Relaxed structures from a DFT study of V on Si's site at the C core of the basal 30° Shockley partial in SiC (P63mc)

They can include metastable forms and reference structures, such as a clean host or a free molecule. Learned potentials proposed many of the starting structures, and made any amorphous part.

The defect in the dipole's cell (C448Si447V, charge -1), relaxed in r2SCAN:
896
Lattice="19.1785 -20.1684 -0.681 18.2296 20.1684 0.7312 0 0 12.3107" pbc="T T T"
Si 20.817 -2.2 0.13
C 15.391 -0.331 0.066
Si 11.786 0.259 0.123
C 17.267 -17.957 0.194
Si 20.834 -17.333 0.198
C 20.898 -5.354 0.241
Si 19.104 -4.728 0.227
C 19.054 -2.834 0.154
C 24.433 -2.801 0.184
Si 15.48 -2.218 0.183
Si 26.208 -2.138 0.197
C 15.55 -15.435 0.287
C 20.885 -15.442 0.252
Si 19.112 -14.809 0.261
C 19.14 -12.913 0.292
C 24.498 -12.923 0.318
Si 15.584 -12.287 0.324
Si 20.925 -12.29 0.293
C 15.592 -10.403 0.323
C 20.932 -10.398 0.303
Si 17.368 -9.771 0.302
Si 22.714 -9.763 0.325
C 17.361 -7.879 0.283
C 22.706 -7.861 0.318
Si 15.58 -7.257 0.298
Si 20.918 -7.244 0.284
C 15.56 -5.374 0.268
Si 13.776 -4.748 0.307
Si 24.473 -4.697 0.278
C 13.733 -2.86 0.26
C 13.805 -12.904 0.364
C 10.258 -10.39 0.427
C 26.288 -10.403 0.387
Si 12.037 -9.77 0.375
C 12.034 -7.89 0.355
Si 10.256 -7.272 0.415
Si 26.285 -7.212 0.394
C 10.254 -5.403 0.425
C 26.281 -5.3 0.36
Si 28.071 -9.769 0.454
C 28.067 -7.856 0.479
Si 8.485 -4.774 0.508
Si 29.895 -4.7 0.545
Si 10.239 -2.252 0.476
C 31.672 -5.351 0.598
C 8.484 -2.907 0.568
C 29.939 -2.802 0.605
C 10.247 -0.469 0.583
C 3.22 -2.843 0.667
Si 5.004 -2.217 0.652
Si 31.752 -2.192 0.691
C 5.075 -0.323 0.746
C 31.878 -0.297 0.838
Si 3.327 0.312 0.774
Si 8.669 0.261 0.75
Si 35.418 0.321 0.839
Si 30.141 0.344 0.911
C 3.422 2.204 0.877
C 8.818 2.15 1.018
C 30.201 2.242 1.026
Si 7.043 2.798 0.953
Si 33.738 2.845 0.963
C 7.081 4.696 1.004
Si 5.3 5.342 0.97
Si 7.111 7.86 1.045
Si 28.479 2.972 1.143
Si 10.701 5.3 1.133
Si 32.016 5.375 1.07
C 10.692 7.217 1.13
C 28.49 4.827 1.164
Si 26.71 5.421 1.241
C 26.709 7.298 1.232
Si 12.474 7.853 1.209
Si 28.488 7.907 1.173
C 12.466 9.755 1.218
Si 24.927 10.402 1.228
C 24.929 12.282 1.223
Si 12.472 12.922 1.249
C 25 2.252 1.315
C 12.501 4.684 1.261
C 23.184 4.753 1.322
Si 16.078 5.347 1.326
Si 21.405 5.373 1.342
C 16.054 7.246 1.284
C 21.385 7.265 1.309
Si 17.828 7.875 1.304
Si 23.155 7.898 1.285
C 17.819 9.765 1.293
C 23.15 9.776 1.266
Si 14.249 10.389 1.263
Si 19.597 10.399 1.293
C 14.253 12.291 1.283
C 19.603 12.292 1.301
Si 17.828 12.915 1.309
Si 23.16 12.912 1.27
C 17.851 14.805 1.341
C 23.175 14.794 1.301
Si 16.081 15.438 1.34
Si 21.412 15.433 1.338
Si 25.074 0.352 1.436
C 14.351 2.187 1.421
C 19.71 2.215 1.426
Si 12.524 2.776 1.351
Si 17.92 2.835 1.424
Si 23.224 2.865 1.371
C 17.868 4.726 1.357
C 16.13 17.333 1.402
Si 17.921 17.964 1.419
C 23.345 -0.298 1.525
Si 19.807 0.32 1.529
C 17.997 19.859 1.497
C 18.061 -0.321 1.566
Si 14.488 0.288 1.603
C 19.927 -17.959 1.723
Si 18.164 -17.329 1.741
C 16.395 -2.847 1.723
C 21.732 -2.823 1.692
Si 18.148 -2.21 1.679
Si 23.501 -2.182 1.688
C 12.761 -0.362 1.696
C 18.213 -15.439 1.795
Si 16.445 -14.805 1.825
Si 21.789 -14.813 1.801
C 21.816 -12.914 1.831
Si 18.251 -12.289 1.835
C 18.26 -10.402 1.84
Si 20.038 -9.768 1.839
C 14.7 -7.888 1.846
C 20.031 -7.872 1.824
Si 18.247 -7.252 1.815
C 18.227 -5.365 1.778
C 23.582 -5.335 1.819
Si 16.44 -4.738 1.788
Si 21.782 -4.718 1.774
C 27.207 -2.722 1.817
Si 12.846 -2.238 1.811
C 16.47 -12.913 1.855
Si 12.923 -12.274 1.914
Si 23.605 -12.293 1.854
C 12.928 -10.399 1.905
C 23.609 -10.395 1.871
Si 14.704 -9.773 1.867
Si 25.394 -9.761 1.916
C 25.388 -7.848 1.922
Si 12.921 -7.272 1.883
Si 23.598 -7.231 1.862
C 12.911 -5.399 1.866
Si 27.191 -4.655 1.905
Si 9.365 -9.772 1.974
C 9.363 -7.898 1.96
Si 7.59 -7.274 2.023
Si 28.966 -7.225 2.036
C 7.595 -5.404 2.049
Si 11.134 -4.779 1.959
C 11.112 -2.909 1.994
C 28.975 -5.318 2.052
Si 5.838 -4.747 2.109
Si 7.645 -2.242 2.132
Si 29.051 -2.16 2.145
Si 32.581 -4.723 2.161
C 5.862 -2.858 2.173
C 32.63 -2.826 2.229
Si 2.347 -2.208 2.217
Si 34.429 -2.201 2.268
C 7.721 -0.351 2.259
C 2.415 -0.313 2.294
Si 0.664 0.319 2.317
Si 5.981 0.294 2.307
Si 27.635 0.55 2.348
C 34.516 -0.306 2.367
Si 32.76 0.329 2.403
Si 4.335 2.825 2.438
C 29.273 -0.294 2.456
C 6.105 2.186 2.456
C 32.843 2.219 2.497
C 4.387 4.719 2.493
Si 9.777 2.725 2.625
Si 31.091 2.861 2.567
C 9.792 4.651 2.636
C 31.124 4.75 2.615
Si 8.001 5.309 2.566
C 8.008 7.224 2.589
C 27.62 2.369 2.706
Si 29.369 5.419 2.695
C 29.376 7.295 2.703
Si 9.794 7.849 2.658
C 9.787 9.757 2.683
Si 11.57 10.392 2.747
Si 25.852 2.918 2.825
C 25.828 4.791 2.798
Si 13.397 5.325 2.799
Si 24.054 5.397 2.845
C 13.377 7.231 2.762
C 18.723 7.255 2.85
C 24.044 7.282 2.821
Si 15.155 7.864 2.811
Si 20.494 7.884 2.846
Si 25.818 7.905 2.777
C 15.145 9.759 2.807
C 20.487 9.77 2.83
C 25.816 9.777 2.759
Si 16.926 10.394 2.83
Si 22.263 10.403 2.81
C 11.569 12.301 2.774
C 16.932 12.291 2.843
C 22.268 12.291 2.811
Si 15.153 12.915 2.832
Si 20.496 12.916 2.84
C 11.604 2.129 2.886
C 22.36 2.23 2.929
Si 15.243 2.821 2.945
C 15.195 4.714 2.867
C 20.53 4.736 2.892
Si 18.747 5.36 2.888
C 15.177 14.807 2.863
C 20.516 14.802 2.871
Si 18.749 15.436 2.889
C 18.792 17.33 2.947
C 26.055 -0.248 2.99
Si 22.448 0.335 3.044
C 17.047 2.207 2.974
Si 20.579 2.847 2.95
C 15.438 -0.335 3.135
C 20.704 -0.312 3.088
Si 17.166 0.31 3.09
C 19.054 -2.835 3.234
Si 20.815 -2.199 3.21
Si 11.769 0.226 3.227
C 17.266 -17.956 3.271
Si 20.83 -17.331 3.276
C 20.883 -15.44 3.33
Si 19.111 -14.808 3.34
C 15.572 -5.381 3.345
C 20.898 -5.354 3.32
Si 19.105 -4.729 3.305
C 13.765 -2.878 3.332
C 24.449 -2.788 3.261
Si 15.503 -2.223 3.256
Si 26.236 -2.118 3.281
C 15.551 -15.434 3.364
C 13.806 -12.904 3.442
C 19.139 -12.913 3.37
C 24.499 -12.923 3.395
Si 15.585 -12.289 3.402
Si 20.924 -12.29 3.371
C 15.594 -10.406 3.4
C 20.931 -10.398 3.382
Si 17.37 -9.773 3.38
Si 22.714 -9.764 3.403
C 12.035 -7.899 3.433
C 17.366 -7.882 3.361
C 22.706 -7.863 3.397
Si 15.586 -7.263 3.375
Si 20.918 -7.245 3.362
C 26.283 -5.3 3.436
Si 13.791 -4.762 3.381
Si 24.479 -4.69 3.356
C 10.256 -10.392 3.505
C 26.288 -10.403 3.465
Si 12.037 -9.776 3.452
Si 28.071 -9.769 3.531
Si 10.252 -7.293 3.488
Si 26.285 -7.212 3.47
C 10.247 -5.433 3.497
C 28.067 -7.855 3.556
Si 8.479 -4.791 3.583
Si 29.893 -4.701 3.627
C 8.474 -2.92 3.645
Si 10.24 -2.328 3.587
C 31.672 -5.351 3.676
C 3.21 -2.845 3.742
C 29.935 -2.804 3.695
Si 4.989 -2.219 3.726
Si 31.747 -2.188 3.776
C 5.045 -0.325 3.813
Si 3.309 0.313 3.846
Si 8.581 0.253 3.845
C 31.858 -0.294 3.934
Si 35.419 0.321 3.916
Si 30.101 0.352 4.006
C 3.417 2.205 3.955
Si 7.033 2.799 4.03
Si 33.738 2.846 4.04
Si 5.299 5.342 4.047
C 10.211 -0.518 4.146
C 8.81 2.136 4.096
C 30.204 2.24 4.11
C 7.08 4.695 4.082
Si 32.017 5.375 4.147
Si 7.112 7.859 4.122
Si 28.474 2.928 4.229
C 28.486 4.802 4.245
Si 10.701 5.293 4.201
C 10.692 7.212 4.205
C 12.505 4.684 4.327
Si 26.712 5.415 4.319
C 26.709 7.294 4.31
Si 12.474 7.851 4.284
Si 28.487 7.907 4.25
C 12.465 9.754 4.295
C 23.15 9.775 4.343
Si 14.249 10.389 4.34
Si 24.927 10.4 4.305
C 24.928 12.279 4.3
Si 12.472 12.922 4.327
Si 23.159 12.909 4.346
C 24.999 2.261 4.39
Si 12.536 2.782 4.411
Si 23.225 2.866 4.446
C 17.869 4.726 4.435
C 23.183 4.753 4.399
Si 16.079 5.348 4.404
Si 21.405 5.373 4.419
C 16.054 7.246 4.361
C 21.384 7.265 4.387
Si 17.829 7.875 4.382
Si 23.154 7.897 4.362
C 17.819 9.765 4.371
Si 19.597 10.399 4.371
C 14.253 12.291 4.361
C 19.603 12.292 4.378
Si 17.828 12.915 4.387
C 17.851 14.804 4.418
C 23.171 14.79 4.376
Si 16.081 15.437 4.418
Si 21.408 15.432 4.415
Si 25.113 0.369 4.498
C 14.363 2.188 4.488
C 19.711 2.216 4.505
Si 17.921 2.835 4.502
C 16.129 17.333 4.478
Si 17.919 17.964 4.496
C 23.364 -0.289 4.586
Si 14.537 0.291 4.645
Si 19.807 0.32 4.613
C 17.996 19.859 4.575
C 12.845 -0.372 4.713
C 18.062 -0.321 4.652
C 19.926 -17.959 4.802
Si 18.163 -17.329 4.82
C 16.398 -2.847 4.807
C 21.735 -2.82 4.769
Si 18.151 -2.209 4.761
Si 23.506 -2.174 4.761
C 18.212 -15.439 4.874
Si 16.444 -14.805 4.904
Si 21.788 -14.812 4.879
C 16.469 -12.913 4.934
C 21.816 -12.914 4.909
Si 18.25 -12.29 4.914
Si 23.606 -12.295 4.932
C 18.26 -10.402 4.919
C 23.61 -10.397 4.95
Si 14.708 -9.778 4.944
Si 20.038 -9.768 4.918
C 14.708 -7.897 4.923
C 20.031 -7.873 4.903
Si 18.248 -7.253 4.894
Si 23.598 -7.231 4.938
C 12.932 -5.426 4.941
C 18.228 -5.366 4.857
C 23.583 -5.335 4.894
Si 16.442 -4.739 4.868
Si 21.784 -4.717 4.851
C 27.198 -2.732 4.898
Si 12.878 -2.264 4.867
Si 12.924 -12.275 4.991
C 12.929 -10.4 4.984
Si 25.394 -9.761 4.994
C 9.363 -7.901 5.041
C 25.388 -7.848 4.999
Si 12.931 -7.289 4.959
Si 11.156 -4.843 5.015
Si 27.188 -4.659 4.983
C 11.172 -3.017 5.017
Si 9.365 -9.774 5.054
Si 7.588 -7.279 5.101
Si 28.965 -7.227 5.114
C 7.589 -5.41 5.124
C 28.973 -5.322 5.131
Si 5.829 -4.756 5.185
Si 32.583 -4.724 5.238
C 5.84 -2.871 5.245
Si 7.606 -2.253 5.197
Si 29.022 -2.148 5.224
C 32.635 -2.829 5.305
Si 2.344 -2.209 5.296
Si 34.432 -2.202 5.345
C 7.606 -0.361 5.296
C 2.413 -0.313 5.375
C 34.524 -0.306 5.442
Si 0.661 0.318 5.397
Si 5.92 0.297 5.377
C 29.161 -0.263 5.517
Si 32.772 0.33 5.473
C 6.097 2.186 5.534
Si 4.331 2.829 5.516
C 32.847 2.221 5.575
Si 31.095 2.864 5.641
C 4.386 4.72 5.57
Si 8.005 5.305 5.641
Si 9.801 2.727 5.692
C 9.798 4.648 5.708
C 31.126 4.751 5.692
C 8.009 7.22 5.667
Si 9.794 7.847 5.734
C 27.591 2.372 5.779
Si 29.371 5.421 5.764
C 13.377 7.231 5.838
C 29.377 7.296 5.778
C 9.787 9.755 5.76
C 25.815 9.776 5.836
Si 11.57 10.391 5.825
C 10.245 -0.526 5.903
C 11.644 2.152 5.948
Si 25.837 2.929 5.9
C 15.194 4.714 5.944
C 25.822 4.797 5.878
Si 13.396 5.325 5.874
Si 24.051 5.4 5.922
C 18.723 7.255 5.928
C 24.042 7.283 5.899
Si 15.155 7.864 5.888
Si 20.494 7.884 5.924
Si 25.817 7.904 5.854
C 15.145 9.759 5.885
C 20.486 9.77 5.908
Si 16.926 10.393 5.907
Si 22.263 10.402 5.888
C 11.569 12.3 5.851
C 16.932 12.29 5.921
C 22.267 12.29 5.889
Si 15.153 12.914 5.909
Si 20.496 12.915 5.918
C 15.178 14.806 5.941
C 20.515 14.801 5.949
C 25.948 -0.285 6.047
C 22.363 2.23 6.007
Si 15.242 2.821 6.021
Si 20.581 2.847 6.029
C 20.53 4.736 5.971
Si 18.747 5.36 5.967
Si 18.748 15.436 5.967
C 18.79 17.33 6.025
Si 22.46 0.335 6.115
Si 27.59 0.554 6.143
C 17.044 2.206 6.052
C 15.418 -0.332 6.22
C 20.712 -0.311 6.167
Si 11.879 0.257 6.166
Si 17.157 0.31 6.175
C 17.266 -17.957 6.35
C 19.056 -2.834 6.314
C 24.432 -2.801 6.34
Si 15.499 -2.22 6.338
Si 20.819 -2.199 6.289
Si 20.831 -17.332 6.355
C 15.55 -15.435 6.443
C 20.884 -15.441 6.408
Si 19.112 -14.809 6.418
C 19.14 -12.913 6.448
Si 20.925 -12.29 6.449
C 17.364 -7.881 6.439
Si 20.919 -7.244 6.44
C 15.568 -5.378 6.424
C 20.898 -5.354 6.398
Si 19.106 -4.728 6.384
Si 24.473 -4.697 6.434
C 13.755 -2.869 6.416
Si 26.208 -2.138 6.352
C 13.805 -12.904 6.521
C 24.502 -12.929 6.472
Si 15.584 -12.288 6.481
C 15.593 -10.405 6.481
C 20.932 -10.398 6.46
C 26.288 -10.404 6.542
Si 12.037 -9.775 6.531
Si 17.369 -9.772 6.458
Si 22.714 -9.764 6.481
C 12.035 -7.897 6.511
C 22.707 -7.862 6.474
Si 15.584 -7.261 6.453
Si 26.285 -7.213 6.549
C 26.281 -5.3 6.515
Si 13.787 -4.758 6.46
Si 10.259 -2.33 6.488
C 10.257 -10.392 6.584
Si 28.071 -9.77 6.609
C 28.067 -7.856 6.634
Si 10.253 -7.292 6.57
C 10.251 -5.429 6.572
Si 8.483 -4.792 6.648
Si 29.895 -4.7 6.7
C 8.491 -2.921 6.683
C 31.673 -5.351 6.753
C 3.209 -2.847 6.821
C 29.939 -2.802 6.76
Si 4.987 -2.223 6.805
Si 31.752 -2.192 6.847
Si 8.662 0.22 6.753
C 5.039 -0.329 6.9
Si 3.306 0.312 6.932
C 31.878 -0.297 6.994
Si 35.417 0.321 6.997
C 3.418 2.203 7.035
Si 30.141 0.344 7.067
Si 7.054 2.777 7.102
Si 33.737 2.846 7.119
Si 5.305 5.334 7.124
C 8.851 2.1 7.158
C 30.201 2.242 7.182
C 7.092 4.68 7.157
Si 32.016 5.375 7.226
Si 7.113 7.857 7.199
Si 28.48 2.972 7.298
C 28.49 4.827 7.319
Si 10.703 5.296 7.278
C 10.692 7.213 7.282
Si 28.487 7.905 7.329
C 12.505 4.692 7.407
Si 26.71 5.421 7.396
C 16.053 7.246 7.439
C 26.708 7.297 7.388
Si 12.474 7.851 7.362
Si 23.154 7.897 7.44
C 12.465 9.754 7.372
C 17.819 9.765 7.448
C 23.15 9.775 7.422
Si 14.249 10.389 7.418
Si 19.597 10.399 7.449
Si 24.927 10.399 7.384
C 14.253 12.29 7.438
C 24.928 12.278 7.379
Si 12.472 12.922 7.405
Si 23.158 12.907 7.425
C 25 2.252 7.471
Si 12.541 2.795 7.491
Si 23.224 2.865 7.527
C 17.867 4.726 7.513
C 23.183 4.753 7.478
Si 16.077 5.347 7.482
Si 21.405 5.372 7.498
C 21.385 7.264 7.465
Si 17.828 7.875 7.46
C 19.603 12.292 7.457
Si 17.828 12.915 7.465
C 17.851 14.804 7.497
C 23.17 14.787 7.455
Si 16.08 15.438 7.496
Si 21.408 15.43 7.493
Si 25.074 0.352 7.593
C 14.356 2.192 7.566
C 19.709 2.215 7.583
Si 17.918 2.835 7.58
C 16.129 17.333 7.558
Si 17.919 17.963 7.576
C 18.057 -0.321 7.73
C 23.345 -0.298 7.682
Si 14.483 0.297 7.723
Si 19.805 0.32 7.69
C 17.995 19.859 7.656
C 21.732 -2.823 7.85
Si 18.147 -2.209 7.84
Si 23.502 -2.182 7.844
C 12.732 -0.35 7.779
C 19.927 -17.959 7.88
Si 18.165 -17.329 7.897
C 18.225 -5.364 7.935
Si 16.438 -4.736 7.947
Si 21.782 -4.718 7.931
C 16.392 -2.844 7.886
Si 12.839 -2.237 7.94
C 18.213 -15.439 7.951
Si 16.445 -14.805 7.981
Si 21.793 -14.816 7.956
C 16.47 -12.913 8.012
C 21.818 -12.916 7.986
Si 18.251 -12.289 7.992
Si 23.607 -12.296 8.009
C 18.259 -10.402 7.997
C 23.61 -10.398 8.026
Si 14.703 -9.771 8.022
Si 20.038 -9.768 7.995
C 14.698 -7.884 8.001
C 20.03 -7.872 7.981
Si 12.918 -7.268 8.037
Si 18.246 -7.251 7.972
Si 23.598 -7.231 8.018
C 12.905 -5.39 8.017
C 23.583 -5.335 7.975
C 27.207 -2.722 7.972
Si 12.923 -12.274 8.071
C 12.928 -10.398 8.063
Si 9.365 -9.771 8.133
Si 25.394 -9.762 8.071
C 9.364 -7.896 8.121
C 25.388 -7.849 8.077
Si 11.127 -4.774 8.084
Si 27.191 -4.655 8.06
C 11.096 -2.885 8.07
Si 7.59 -7.275 8.178
Si 28.966 -7.225 8.191
C 7.595 -5.403 8.199
C 28.975 -5.319 8.208
Si 7.641 -2.273 8.246
Si 5.833 -4.755 8.26
Si 32.581 -4.723 8.317
C 5.857 -2.87 8.315
Si 29.051 -2.16 8.3
C 7.711 -0.411 8.261
C 32.63 -2.826 8.385
Si 2.348 -2.209 8.376
Si 34.429 -2.202 8.424
Si 5.992 0.28 8.428
C 2.415 -0.314 8.457
C 34.516 -0.306 8.524
Si 0.664 0.318 8.477
Si 27.635 0.55 8.503
C 29.273 -0.294 8.611
Si 32.76 0.329 8.559
C 6.123 2.172 8.609
Si 4.344 2.818 8.591
C 4.393 4.712 8.647
C 32.843 2.219 8.653
Si 31.091 2.861 8.723
Si 8.006 5.304 8.719
C 8.009 7.22 8.744
Si 9.813 2.724 8.774
C 9.798 4.649 8.783
C 31.124 4.75 8.771
Si 9.794 7.847 8.812
C 9.787 9.755 8.837
C 27.62 2.369 8.861
Si 29.369 5.419 8.851
C 13.376 7.232 8.917
C 29.376 7.295 8.86
Si 25.818 7.905 8.933
C 25.816 9.778 8.915
Si 11.57 10.391 8.902
C 11.569 12.3 8.929
C 11.644 2.165 9.029
Si 25.852 2.918 8.981
C 15.192 4.713 9.023
C 20.529 4.736 9.048
C 25.828 4.791 8.954
Si 13.394 5.327 8.956
Si 18.745 5.36 9.045
Si 24.055 5.398 9
C 18.722 7.255 9.006
C 24.044 7.282 8.977
Si 15.155 7.864 8.967
Si 20.494 7.884 9.002
C 15.145 9.759 8.963
C 20.486 9.77 8.986
Si 16.926 10.393 8.985
Si 22.263 10.403 8.966
C 16.932 12.291 8.999
C 22.268 12.29 8.969
Si 15.153 12.914 8.987
Si 20.496 12.915 8.996
C 15.177 14.807 9.019
C 20.516 14.801 9.028
Si 18.749 15.436 9.046
C 26.056 -0.248 9.146
C 17.038 2.206 9.13
C 22.358 2.23 9.085
Si 15.237 2.82 9.104
Si 20.577 2.847 9.107
C 18.793 17.329 9.104
C 20.702 -0.312 9.246
Si 17.138 0.309 9.247
Si 22.447 0.335 9.201
C 15.386 -0.329 9.29
Si 11.837 0.283 9.305
C 17.267 -17.957 9.427
Si 20.836 -17.335 9.43
C 19.052 -2.834 9.392
C 24.45 -2.788 9.417
Si 15.48 -2.217 9.413
Si 20.814 -2.199 9.367
Si 26.236 -2.118 9.436
C 15.551 -15.434 9.519
C 20.887 -15.443 9.485
Si 19.113 -14.81 9.495
C 19.14 -12.914 9.525
Si 20.925 -12.291 9.526
C 20.932 -10.399 9.537
Si 17.368 -9.77 9.535
C 17.36 -7.878 9.516
Si 15.579 -7.256 9.531
Si 20.918 -7.244 9.518
C 15.559 -5.372 9.5
C 20.896 -5.354 9.476
Si 13.774 -4.745 9.538
Si 19.103 -4.728 9.462
Si 24.479 -4.691 9.511
C 13.729 -2.855 9.487
C 13.806 -12.904 9.598
C 24.5 -12.926 9.55
Si 15.584 -12.286 9.558
C 15.592 -10.402 9.557
C 26.288 -10.404 9.62
Si 12.036 -9.769 9.608
Si 22.714 -9.764 9.558
C 12.033 -7.888 9.588
C 22.706 -7.863 9.552
Si 10.255 -7.272 9.645
Si 26.285 -7.213 9.625
C 10.252 -5.399 9.648
C 26.283 -5.3 9.591
C 10.223 -0.485 9.563
C 10.257 -10.388 9.662
Si 28.071 -9.77 9.686
C 28.067 -7.856 9.711
Si 8.477 -4.781 9.735
Si 10.224 -2.306 9.662
C 31.672 -5.351 9.832
Si 29.893 -4.701 9.783
C 8.468 -2.909 9.782
C 3.222 -2.844 9.898
C 29.935 -2.804 9.85
Si 5.008 -2.222 9.88
Si 31.747 -2.188 9.931
V 8.66 0.259 9.914
C 5.084 -0.328 9.963
Si 3.331 0.309 10.001
C 31.858 -0.294 10.09
Si 35.42 0.321 10.073
C 3.426 2.201 10.109
Si 30.101 0.352 10.162
Si 7.046 2.792 10.188
Si 33.738 2.846 10.195
C 7.087 4.691 10.236
Si 5.303 5.338 10.203
C 8.861 2.192 10.276
C 30.204 2.24 10.266
Si 32.017 5.375 10.303
Si 7.113 7.858 10.277
Si 28.474 2.928 10.385
C 28.486 4.803 10.401
Si 10.701 5.296 10.362
C 10.691 7.214 10.359
Si 12.474 7.851 10.441
Si 28.487 7.909 10.407
C 24.999 2.261 10.545
C 12.503 4.692 10.489
Si 26.712 5.416 10.474
C 16.053 7.245 10.517
C 21.385 7.265 10.542
C 26.71 7.295 10.465
Si 17.828 7.875 10.538
Si 23.155 7.898 10.517
C 12.465 9.754 10.451
C 17.818 9.765 10.526
C 23.151 9.777 10.499
Si 14.249 10.389 10.496
Si 19.597 10.399 10.526
Si 24.928 10.403 10.461
C 14.253 12.291 10.516
C 19.603 12.292 10.534
C 24.93 12.283 10.457
Si 12.472 12.922 10.483
Si 17.828 12.915 10.543
Si 23.16 12.911 10.504
C 23.175 14.791 10.534
C 14.352 2.193 10.65
Si 12.534 2.795 10.585
Si 23.225 2.866 10.601
C 17.866 4.725 10.591
C 23.183 4.754 10.554
Si 16.075 5.346 10.561
Si 21.405 5.373 10.574
C 17.852 14.804 10.575
Si 16.081 15.437 10.573
Si 21.413 15.432 10.571
C 16.13 17.333 10.635
C 23.365 -0.289 10.741
Si 25.113 0.37 10.653
C 19.706 2.215 10.66
Si 17.915 2.834 10.659
Si 17.921 17.963 10.653
C 17.997 19.859 10.733
C 18.045 -0.321 10.805
Si 14.474 0.296 10.819
Si 19.797 0.319 10.766
C 21.736 -2.821 10.923
Si 18.14 -2.209 10.915
Si 23.506 -2.174 10.916
C 12.74 -0.343 10.893
C 19.93 -17.96 10.956
Si 18.166 -17.33 10.974
C 18.214 -15.44 11.028
Si 21.79 -14.814 11.034
Si 18.245 -7.251 11.049
C 18.222 -5.363 11.012
C 23.583 -5.335 11.049
Si 16.433 -4.734 11.023
Si 21.784 -4.717 11.006
C 16.382 -2.842 10.96
Si 12.83 -2.229 11.032
Si 16.445 -14.805 11.058
C 16.47 -12.912 11.088
C 21.817 -12.915 11.064
Si 12.924 -12.272 11.147
Si 18.251 -12.289 11.069
Si 23.606 -12.294 11.087
C 12.928 -10.395 11.139
C 18.259 -10.401 11.073
C 23.61 -10.396 11.104
Si 14.703 -9.77 11.1
Si 20.038 -9.768 11.072
Si 25.394 -9.761 11.149
C 14.698 -7.884 11.079
C 20.029 -7.872 11.058
Si 12.919 -7.266 11.115
Si 23.598 -7.231 11.093
C 12.907 -5.392 11.097
Si 27.189 -4.659 11.138
C 27.198 -2.732 11.053
Si 9.367 -9.765 11.209
C 9.367 -7.887 11.196
C 25.389 -7.848 11.154
Si 11.131 -4.77 11.18
C 11.103 -2.904 11.191
Si 7.591 -7.27 11.258
Si 28.965 -7.227 11.269
C 7.597 -5.399 11.284
C 28.973 -5.322 11.286
Si 5.838 -4.749 11.342
Si 32.582 -4.724 11.393
C 5.861 -2.861 11.402
Si 7.643 -2.248 11.37
Si 29.022 -2.149 11.379
C 32.635 -2.828 11.46
Si 2.355 -2.208 11.452
Si 34.432 -2.202 11.5
C 7.69 -0.376 11.507
C 2.43 -0.313 11.529
Si 5.977 0.296 11.527
C 34.524 -0.307 11.598
Si 0.671 0.317 11.552
Si 32.772 0.33 11.628
C 29.161 -0.263 11.672
C 6.109 2.186 11.688
C 32.846 2.22 11.73
Si 4.339 2.825 11.67
C 4.389 4.718 11.725
Si 31.095 2.864 11.797
C 31.126 4.751 11.847
Si 8.005 5.31 11.802
C 8.008 7.224 11.822
C 27.591 2.372 11.934
Si 9.805 2.747 11.882
C 9.799 4.666 11.876
Si 29.371 5.422 11.919
C 29.377 7.297 11.933
Si 9.794 7.848 11.891
C 9.787 9.756 11.915
C 25.822 4.798 12.033
Si 13.393 5.324 12.038
C 13.375 7.23 11.997
Si 15.154 7.864 12.045
Si 25.819 7.907 12.01
C 15.144 9.759 12.041
C 25.818 9.78 11.992
Si 11.57 10.391 11.98
Si 22.263 10.404 12.044
C 11.569 12.3 12.007
C 22.268 12.292 12.046
C 11.628 2.161 12.116
Si 25.837 2.929 12.055
C 15.191 4.712 12.102
C 20.53 4.736 12.125
Si 18.746 5.36 12.121
Si 24.052 5.401 12.078
C 18.723 7.255 12.083
C 24.043 7.285 12.054
Si 20.494 7.885 12.079
C 20.487 9.77 12.063
Si 16.926 10.393 12.063
C 16.932 12.29 12.077
Si 15.153 12.914 12.065
Si 20.497 12.916 12.074
C 15.178 14.806 12.096
C 20.518 14.803 12.105
Si 18.751 15.437 12.123
C 25.948 -0.285 12.202
C 17.038 2.206 12.209
C 22.362 2.23 12.161
Si 15.234 2.818 12.185
Si 20.58 2.846 12.183
C 18.796 17.331 12.181
C 20.71 -0.312 12.317
Si 17.139 0.309 12.328
Si 22.458 0.335 12.267
Si 27.589 0.554 12.298
